Relaxed structures from a DFT study of Ir(C2H4) adsorbed on Ir(211)

They can include metastable forms and reference structures, such as a clean host or a free molecule. Learned potentials proposed many of the starting structures, and made any amorphous part.

A slab (C2H4Ir73), relaxed in rev-vdW-DF2 with the first 36 atoms held:
79
Lattice="10.5678 0 0 -2.1136 10.3543 0 0 0 25" pbc="T T F"
Ir 9.511 0.863 6
Ir 7.397 2.589 6
Ir 5.284 4.314 6
Ir 3.17 6.04 6
Ir 1.057 7.766 6
Ir -1.057 9.492 6
Ir 3.523 0 6.788
Ir 1.409 1.726 6.788
Ir -0.705 3.451 6.788
Ir 7.75 5.177 6.788
Ir 5.636 6.903 6.788
Ir 3.523 8.629 6.788
Ir 5.988 0.863 7.575
Ir 3.875 2.589 7.575
Ir 1.761 4.314 7.575
Ir -0.352 6.04 7.575
Ir 8.102 7.766 7.575
Ir 5.988 9.492 7.575
Ir 0 0 8.363
Ir 8.454 1.726 8.363
Ir 6.341 3.451 8.363
Ir 4.227 5.177 8.363
Ir 2.114 6.903 8.363
Ir 0 8.629 8.363
Ir 2.466 0.863 9.151
Ir 0.352 2.589 9.151
Ir 8.806 4.314 9.151
Ir 6.693 6.04 9.151
Ir 4.579 7.766 9.151
Ir 2.466 9.492 9.151
Ir 7.045 0 9.938
Ir 4.932 1.726 9.938
Ir 2.818 3.451 9.938
Ir 0.705 5.177 9.938
Ir -1.409 6.903 9.938
Ir 7.045 8.629 9.938
Ir 9.501 0.843 10.717
Ir 7.383 2.568 10.715
Ir 5.268 4.295 10.715
Ir 3.153 6.022 10.716
Ir 1.039 7.752 10.717
Ir -1.066 9.48 10.712
Ir 1.391 1.7 11.458
Ir 9.846 3.423 11.46
Ir 7.724 5.152 11.468
Ir 5.616 6.873 11.468
Ir 3.499 8.606 11.46
Ir 1.388 10.332 11.458
Ir 3.872 2.585 12.234
Ir 5.986 0.869 12.26
Ir 1.768 4.313 12.26
Ir -0.35 6.052 12.258
Ir 8.107 7.772 12.251
Ir 6 9.496 12.258
Ir 8.45 1.721 13.129
Ir 6.38 3.442 13.14
Ir 4.21 5.214 13.14
Ir 2.11 6.898 13.129
Ir 0.004 0.003 13.154
Ir 0.002 8.633 13.154
Ir 2.457 0.853 13.783
Ir 0.343 2.575 13.781
Ir 8.826 4.301 13.79
Ir 4.563 7.782 13.79
Ir 2.455 9.48 13.781
Ir 6.679 6.022 13.855
Ir 4.896 1.67 14.527
Ir 2.771 3.405 14.527
Ir 0.651 5.105 14.503
Ir 9.104 6.827 14.501
Ir 6.982 8.559 14.501
Ir 4.872 10.287 14.502
Ir 5.187 4.196 15.277
C 5.718 4.846 17.213
C 4.815 3.751 17.346
H 6.792 4.702 17.369
H 5.372 5.873 17.364
H 5.189 2.76 17.614
H 3.769 3.929 17.609

A slab (C2H4Ir73), relaxed in rev-vdW-DF2 with the first 36 atoms held:
79
Lattice="10.5678 0 0 -2.1136 10.3543 0 0 0 25" pbc="T T F"
Ir 9.511 0.863 6
Ir 7.397 2.589 6
Ir 5.284 4.314 6
Ir 3.17 6.04 6
Ir 1.057 7.766 6
Ir -1.057 9.492 6
Ir 3.523 0 6.788
Ir 1.409 1.726 6.788
Ir -0.705 3.451 6.788
Ir 7.75 5.177 6.788
Ir 5.636 6.903 6.788
Ir 3.523 8.629 6.788
Ir 5.988 0.863 7.575
Ir 3.875 2.589 7.575
Ir 1.761 4.314 7.575
Ir -0.352 6.04 7.575
Ir 8.102 7.766 7.575
Ir 5.988 9.492 7.575
Ir 0 0 8.363
Ir 8.454 1.726 8.363
Ir 6.341 3.451 8.363
Ir 4.227 5.177 8.363
Ir 2.114 6.903 8.363
Ir 0 8.629 8.363
Ir 2.466 0.863 9.151
Ir 0.352 2.589 9.151
Ir 8.806 4.314 9.151
Ir 6.693 6.04 9.151
Ir 4.579 7.766 9.151
Ir 2.466 9.492 9.151
Ir 7.045 0 9.938
Ir 4.932 1.726 9.938
Ir 2.818 3.451 9.938
Ir 0.705 5.177 9.938
Ir -1.409 6.903 9.938
Ir 7.045 8.629 9.938
Ir 9.489 0.849 10.698
Ir 7.379 2.577 10.717
Ir 5.272 4.303 10.714
Ir 3.161 6.02 10.717
Ir 1.041 7.745 10.726
Ir -1.076 9.472 10.713
Ir 1.392 1.697 11.465
Ir 9.843 3.431 11.465
Ir 7.733 5.156 11.458
Ir 5.625 6.88 11.461
Ir 3.51 8.602 11.465
Ir 1.382 10.322 11.474
Ir 8.109 7.759 12.246
Ir 5.99 0.875 12.259
Ir 3.883 2.584 12.254
Ir 1.77 4.322 12.266
Ir -0.356 6.051 12.272
Ir 6.005 9.492 12.261
Ir 10.538 0.047 13.107
Ir 8.448 1.724 13.119
Ir 2.113 6.902 13.126
Ir 0.032 8.61 13.125
Ir 6.343 3.456 13.153
Ir 4.239 5.187 13.155
Ir 0.34 2.586 13.786
Ir 8.797 4.299 13.779
Ir 6.699 6.032 13.784
Ir 4.588 7.756 13.785
Ir 2.493 9.477 13.796
Ir 2.437 0.832 13.86
Ir 4.876 1.645 14.504
Ir 2.758 3.372 14.501
Ir 0.669 5.085 14.499
Ir 7.031 8.613 14.523
Ir 4.888 10.283 14.503
Ir 9.126 6.817 14.625
Ir -1.112 9.357 15.272
C -1.206 6.855 16.747
H -0.291 6.296 16.994
H 8.475 6.333 17.132
C -1.127 8.311 17.06
H -0.148 8.63 17.465
H 8.609 8.706 17.667

A slab (C2H4Ir73), relaxed in rev-vdW-DF2 with the first 36 atoms held:
79
Lattice="10.5678 0 0 -2.1136 10.3543 0 0 0 25" pbc="T T F"
Ir 9.511 0.863 6
Ir 7.397 2.589 6
Ir 5.284 4.314 6
Ir 3.17 6.04 6
Ir 1.057 7.766 6
Ir -1.057 9.492 6
Ir 3.523 0 6.788
Ir 1.409 1.726 6.788
Ir -0.705 3.451 6.788
Ir 7.75 5.177 6.788
Ir 5.636 6.903 6.788
Ir 3.523 8.629 6.788
Ir 5.988 0.863 7.575
Ir 3.875 2.589 7.575
Ir 1.761 4.314 7.575
Ir -0.352 6.04 7.575
Ir 8.102 7.766 7.575
Ir 5.988 9.492 7.575
Ir 0 0 8.363
Ir 8.454 1.726 8.363
Ir 6.341 3.451 8.363
Ir 4.227 5.177 8.363
Ir 2.114 6.903 8.363
Ir 0 8.629 8.363
Ir 2.466 0.863 9.151
Ir 0.352 2.589 9.151
Ir 8.806 4.314 9.151
Ir 6.693 6.04 9.151
Ir 4.579 7.766 9.151
Ir 2.466 9.492 9.151
Ir 7.045 0 9.938
Ir 4.932 1.726 9.938
Ir 2.818 3.451 9.938
Ir 0.705 5.177 9.938
Ir -1.409 6.903 9.938
Ir 7.045 8.629 9.938
Ir 9.495 0.844 10.716
Ir 7.38 2.57 10.716
Ir 5.267 4.3 10.717
Ir 3.161 6.028 10.712
Ir 1.046 7.746 10.717
Ir -1.071 9.471 10.715
Ir 1.384 1.7 11.468
Ir 9.843 3.422 11.469
Ir 7.726 5.154 11.46
Ir 5.615 6.88 11.457
Ir 3.505 8.603 11.457
Ir 1.391 10.327 11.46
Ir 5.986 9.488 12.234
Ir 5.995 0.861 12.26
Ir 3.877 2.601 12.258
Ir 1.766 4.32 12.251
Ir -0.341 6.045 12.258
Ir 8.099 7.772 12.26
Ir 8.437 1.763 13.141
Ir 6.337 3.446 13.128
Ir -0.004 8.624 13.129
Ir -2.074 10.345 13.141
Ir 4.229 5.182 13.154
Ir 2.118 6.906 13.154
Ir 2.486 0.85 13.79
Ir 8.79 4.331 13.79
Ir 6.682 6.029 13.781
Ir 4.571 7.755 13.783
Ir 2.457 9.478 13.781
Ir 0.338 2.571 13.855
Ir 4.878 1.654 14.502
Ir 2.763 3.376 14.501
Ir 0.642 5.108 14.501
Ir 9.099 6.836 14.503
Ir 7.009 8.573 14.527
Ir 4.883 10.308 14.527
Ir 9.412 0.744 15.277
C 9.941 1.395 17.213
C 9.037 0.301 17.347
H 0.447 1.249 17.368
H 9.597 2.423 17.366
H 7.992 0.481 17.609
H 7.296 9.664 17.615

A slab (C2H4Ir73), relaxed in rev-vdW-DF2 with the first 36 atoms held:
79
Lattice="10.5678 0 0 -2.1136 10.3543 0 0 0 25" pbc="T T F"
Ir 9.511 0.863 6
Ir 7.397 2.589 6
Ir 5.284 4.314 6
Ir 3.17 6.04 6
Ir 1.057 7.766 6
Ir -1.057 9.492 6
Ir 3.523 0 6.788
Ir 1.409 1.726 6.788
Ir -0.705 3.451 6.788
Ir 7.75 5.177 6.788
Ir 5.636 6.903 6.788
Ir 3.523 8.629 6.788
Ir 5.988 0.863 7.575
Ir 3.875 2.589 7.575
Ir 1.761 4.314 7.575
Ir -0.352 6.04 7.575
Ir 8.102 7.766 7.575
Ir 5.988 9.492 7.575
Ir 0 0 8.363
Ir 8.454 1.726 8.363
Ir 6.341 3.451 8.363
Ir 4.227 5.177 8.363
Ir 2.114 6.903 8.363
Ir 0 8.629 8.363
Ir 2.466 0.863 9.151
Ir 0.352 2.589 9.151
Ir 8.806 4.314 9.151
Ir 6.693 6.04 9.151
Ir 4.579 7.766 9.151
Ir 2.466 9.492 9.151
Ir 7.045 0 9.938
Ir 4.932 1.726 9.938
Ir 2.818 3.451 9.938
Ir 0.705 5.177 9.938
Ir -1.409 6.903 9.938
Ir 7.045 8.629 9.938
Ir 9.494 0.85 10.714
Ir 7.384 2.572 10.72
Ir 5.275 4.295 10.714
Ir 3.152 6.026 10.727
Ir 1.045 7.751 10.714
Ir -1.067 9.47 10.727
Ir 1.386 1.705 11.46
Ir 9.839 3.428 11.456
Ir 7.731 5.149 11.456
Ir 5.62 6.876 11.46
Ir 3.494 8.611 11.483
Ir 1.398 10.323 11.483
Ir -0.362 6.029 12.234
Ir 5.977 0.849 12.26
Ir 3.888 2.59 12.252
Ir 1.76 4.319 12.252
Ir 8.107 7.765 12.252
Ir 5.987 9.504 12.252
Ir 10.563 0.001 13.121
Ir 4.229 5.173 13.121
Ir 2.165 6.893 13.119
Ir -0.02 8.677 13.12
Ir 8.458 1.727 13.159
Ir 6.341 3.456 13.159
Ir 2.455 0.887 13.786
Ir 0.339 2.578 13.779
Ir 8.792 4.296 13.778
Ir 6.685 6.025 13.779
Ir 4.605 7.76 13.787
Ir 2.443 9.464 14.115
Ir 4.864 1.717 14.499
Ir 2.751 3.4 14.5
Ir 0.67 5.113 14.537
Ir 9.103 6.857 14.538
Ir 7.008 8.553 14.5
Ir 4.937 10.287 14.499
Ir 0.892 7.562 15.24
C 2.511 9.544 16.309
H 4.278 0.2 16.582
H 3.572 9.424 16.581
C 1.646 8.47 16.896
H 2.195 7.69 17.452
H 0.781 8.837 17.473
